Relaxed surfaces of TiS2 (Fd-3m)

Miller indices refer to the conventional cell with roughly a = 9.8 Å. A slab's termination, or an adsorbate's site, needn't be the most stable one. Unless it was free, the lattice is the bulk crystal's, which may come from another functional.

A (100) slab (24 S and 12 Ti atoms), relaxed in r2SCAN:
36
Lattice="6.9386 0 0 0 6.9386 0 0 0 27.0183" pbc="T T F"
S 0.119 0 7.201
S 3.35 0 7.201
S 0.12 3.469 7.392
S 3.35 3.469 7.392
Ti 1.735 1.59 7.635
Ti 1.735 5.349 7.635
S 5.204 1.757 9.841
Ti 3.536 3.469 9.765
Ti 6.872 3.469 9.765
S 5.204 5.182 9.841
S 1.735 1.772 9.914
S 1.735 5.167 9.914
S 3.506 3.469 12.237
S 6.901 3.469 12.237
S 3.511 0 12.311
S 6.897 0 12.311
Ti 5.204 1.758 12.311
Ti 5.204 5.18 12.311
Ti 0.024 0 14.707
Ti 3.446 0 14.707
S 5.204 1.693 14.708
S 5.204 5.245 14.708
S 1.735 1.697 14.782
S 1.735 5.241 14.782
S 0.037 3.469 17.105
S 3.432 3.469 17.105
S 0.022 0 17.178
S 3.447 0 17.178
Ti 1.735 1.668 17.253
Ti 1.735 5.271 17.253
Ti 3.614 3.469 19.384
Ti 6.794 3.469 19.384
S 1.735 1.854 19.626
S 1.735 5.084 19.626
S 5.204 1.854 19.817
S 5.204 5.085 19.817

A (110) slab (24 S and 12 Ti atoms), relaxed in r2SCAN:
36
Lattice="6.9386 0 0 0 9.8127 0 0 0 25.1079" pbc="T T F"
S 0.186 2.205 7.247
S 6.752 7.608 7.247
Ti 0 0 7.872
S 1.722 4.814 9.035
S 5.217 4.999 9.035
S 1.821 0.114 9.176
Ti 1.451 2.406 9.175
Ti 5.487 7.407 9.175
S 5.117 9.698 9.176
Ti 3.469 4.906 10.662
S 3.389 2.473 10.757
Ti 0 4.906 10.847
S 3.55 7.34 10.757
S 6.884 2.484 10.892
S 0.054 7.329 10.892
S 1.749 4.882 12.456
S 5.189 4.931 12.456
Ti 1.858 2.453 12.554
Ti 5.081 7.36 12.554
S 1.749 0.024 12.652
S 5.189 9.788 12.652
S 6.884 2.423 14.216
S 0.054 7.39 14.216
Ti 0 0 14.261
Ti 3.469 0 14.446
S 3.389 2.433 14.351
S 3.55 7.379 14.351
Ti 1.451 2.501 15.933
S 1.821 4.792 15.932
S 5.117 5.021 15.932
Ti 5.487 7.312 15.933
S 1.722 0.092 16.073
S 5.217 9.72 16.073
Ti 0 4.906 17.236
S 0.186 2.702 17.861
S 6.752 7.111 17.861

A (311) slab (32 S and 16 Ti atoms), relaxed in r2SCAN with the first 16 atoms held:
48
Lattice="6.9386 0 0 -3.4693 11.5064 0 0 0 26.5504" pbc="T T F"
S -0.037 1.035 11.835
S 3.506 1.035 11.835
S -1.735 6.755 11.82
S 1.735 6.777 11.772
Ti 5.204 2.615 12.551
S -0.037 4.195 13.267
S 3.506 4.195 13.267
S -1.735 9.96 13.33
S 1.735 9.982 13.283
Ti 0 0 14.031
Ti 3.469 0 14.031
Ti -1.735 5.753 14.031
S 5.204 1.547 14.731
S 1.735 1.524 14.778
S -0.037 7.311 14.794
S 3.506 7.311 14.794
S 1.73 3.557 6.592
S -1.738 10.866 7.218
S 1.732 8.95 7.331
Ti 1.737 4.712 8.331
Ti 0.183 10.344 8.339
Ti 3.281 10.344 8.336
S 5.202 0.498 8.795
S 0.021 6.25 8.809
S 3.448 6.251 8.801
Ti 1.737 7.659 9.649
S 5.203 3.691 10.334
S 0.019 9.383 10.336
S 3.45 9.385 10.336
S 1.734 3.626 10.378
Ti -0.037 5.175 11.119
Ti 3.524 5.19 11.135
Ti 1.736 11.047 11.224
Ti -1.588 8.877 15.538
S 5.107 4.795 16.238
S 3.504 10.438 16.219
S -0.052 10.519 16.31
S 1.705 4.699 16.4
Ti 3.448 6.417 16.835
Ti 1.602 0.526 16.905
Ti 0.111 6.199 17.307
S -0.28 1.898 17.488
S 3.307 2.265 17.69
S -1.769 7.784 17.739
S 1.772 7.672 17.852
Ti 1.219 3.28 18.274
S 2.381 1.216 19.187
S 0.041 4.954 19.277
